Relaxed structures: R-3m KDyS2(10-14) on F-43m InP(110)

2 cells of KDyS2(10-14) on 3 of InP(110), with [1-210] along [1-10]; the film is strained by +3.6% and +2.3% in the plane and −0.9% along its normal. The learned potential PET-MAD placed the film on the substrate, for up to three pairs of terminations. DFT then relaxed up to 6 Å on each side of the interface, with the rest of the substrate held and the rest of the film rigid, and the same atoms of each slab alone.

The interface (14 Dy, 33 In, 14 K, 33 P and 28 S atoms), relaxed in r2SCAN+rVV10:
122
Lattice="4.162 0 0 0 17.658 0 0 0 56" pbc="T T F"
P 2.079 4.235 7.37
P 2.079 10.121 7.37
P 2.079 16.007 7.37
In 4.16 5.468 8.031
In 4.16 11.354 8.031
In 4.16 17.24 8.031
In 2.084 2.93 9.59
In 2.084 8.816 9.59
In 2.084 14.702 9.59
P 0.002 1.466 9.69
P 0.002 7.352 9.69
P 0.002 13.238 9.69
P 2.082 4.383 11.724
P 2.082 10.269 11.724
P 2.082 16.155 11.724
In 0.002 5.865 11.784
In 0.002 11.752 11.784
In 0.002 17.637 11.784
P 0 1.472 13.83
In 2.081 2.943 13.83
P 0 7.357 13.83
In 2.081 8.829 13.83
P 0 13.243 13.83
In 2.081 14.715 13.83
In 0 0 15.911
P 2.081 4.415 15.911
In 0 5.886 15.911
P 2.081 10.3 15.911
In 0 11.772 15.911
P 2.081 16.186 15.911
P 0 1.472 17.992
In 2.081 2.943 17.992
P 0 7.357 17.992
In 2.081 8.829 17.992
P 0 13.243 17.992
In 2.081 14.715 17.992
In 0 0 20.073
P 2.081 4.415 20.073
In 0 5.886 20.073
P 2.081 10.3 20.073
In 0 11.772 20.073
P 2.081 16.186 20.073
P 0 1.472 22.154
In 2.081 2.943 22.154
P 0 7.357 22.154
In 2.081 8.829 22.154
P 0 13.243 22.154
In 2.081 14.715 22.154
P 2.081 10.298 24.18
In 0 11.716 24.174
P 2.081 16.273 24.17
In 0 0.078 24.307
P 2.081 4.362 24.305
In 4.162 5.883 24.263
In 2.08 14.612 26.051
P 4.16 13.216 26.195
P 4.162 7.499 26.261
In 2.08 8.965 26.336
In 2.084 2.927 26.458
P 0.003 1.393 26.567
In 0.008 5.956 28.239
In 4.153 11.758 28.28
P 2.083 15.694 28.298
In 0.002 17.055 28.275
P 2.071 10.381 28.413
P 2.089 4.493 28.462
S 0.015 7.167 30.617
K 2.088 1.43 30.843
S 0.001 12.889 30.943
Dy 2.084 14.78 31.004
S 0.003 16.684 31.005
Dy 2.092 5.365 31.108
K 2.126 9.565 31.211
S 0.01 3.619 31.374
S 2.086 14.462 33.733
S 2.09 5.623 33.818
K 0.009 8.063 33.937
Dy 0.006 12.621 33.866
Dy 0.008 3.712 33.997
K 0.007 17.094 33.986
S 2.089 1.871 34.148
S 2.086 10.744 34.07
S 0.008 3.743 36.681
S 0.008 12.572 36.681
Dy 2.088 1.858 36.849
K 2.088 6.272 36.849
Dy 2.088 10.687 36.849
K 2.088 15.101 36.849
S 0.006 8.799 37.02
S 0.006 17.628 37.02
S 2.089 1.828 39.589
S 2.089 10.657 39.589
K 0.007 4.357 39.757
Dy 0.007 8.771 39.757
K 0.007 13.186 39.757
Dy 0.007 17.601 39.757
S 2.087 6.884 39.928
S 2.087 15.713 39.928
S 0.008 8.742 42.496
S 0.008 17.571 42.496
K 2.088 2.442 42.665
Dy 2.088 6.856 42.664
K 2.088 11.271 42.665
Dy 2.088 15.685 42.664
S 0.006 4.969 42.835
S 0.006 13.798 42.835
S 2.087 6.821 45.429
S 2.087 15.65 45.429
K 0.006 0.488 45.59
Dy 0.007 4.973 45.596
K 0.006 9.318 45.59
Dy 0.007 13.802 45.596
S 2.086 3.06 45.66
S 2.086 11.889 45.66
Dy 2.087 2.902 48.282
S 0.007 4.82 48.323
Dy 2.087 11.731 48.282
S 0.007 13.649 48.323
S 0.007 1.181 48.636
K 2.091 7.411 48.628
S 0.007 10.01 48.636
K 2.091 16.24 48.628

The strained slab of R-3m KDyS2(10-14) alone (14 Dy, 14 K and 28 S atoms), relaxed in r2SCAN+rVV10:
56
Lattice="4.162 0 0 0 17.658 0 0 0 32" pbc="T T F"
K 2.092 1.288 7.125
S 0.012 7.502 7.139
K 2.092 10.117 7.126
S 0.01 16.33 7.138
S 0.012 3.876 7.443
S 0.01 12.705 7.444
Dy 2.092 5.78 7.502
Dy 2.09 14.609 7.501
S 2.093 5.623 10.107
S 2.091 14.453 10.107
Dy 0.012 3.717 10.172
K 0.013 8.208 10.181
Dy 0.011 12.547 10.172
K 0.014 17.034 10.181
S 2.093 1.879 10.332
S 2.092 10.709 10.333
S 0.012 3.728 12.927
S 0.012 12.557 12.927
Dy 2.092 1.842 13.096
K 2.092 6.256 13.096
Dy 2.092 10.671 13.096
K 2.092 15.085 13.096
S 0.01 8.783 13.267
S 0.01 17.612 13.267
S 2.093 1.812 15.835
S 2.093 10.642 15.835
K 0.011 4.341 16.003
Dy 0.011 8.756 16.003
K 0.011 13.17 16.003
Dy 0.011 17.585 16.003
S 2.091 6.868 16.174
S 2.091 15.697 16.174
S 0.012 8.726 18.743
S 0.012 17.555 18.743
K 2.092 2.426 18.911
Dy 2.092 6.84 18.911
K 2.092 11.255 18.911
Dy 2.092 15.67 18.911
S 0.01 4.953 19.082
S 0.01 13.782 19.082
S 2.091 6.806 21.676
S 2.091 15.635 21.676
K 0.01 0.473 21.837
Dy 0.011 4.957 21.842
K 0.01 9.302 21.837
Dy 0.011 13.786 21.842
S 2.09 3.044 21.906
S 2.09 11.873 21.906
Dy 2.091 2.886 24.529
Dy 2.091 11.715 24.529
S 0.011 4.804 24.57
S 0.011 13.633 24.57
S 0.011 1.165 24.882
K 2.095 7.395 24.875
S 0.011 9.994 24.882
K 2.095 16.224 24.875
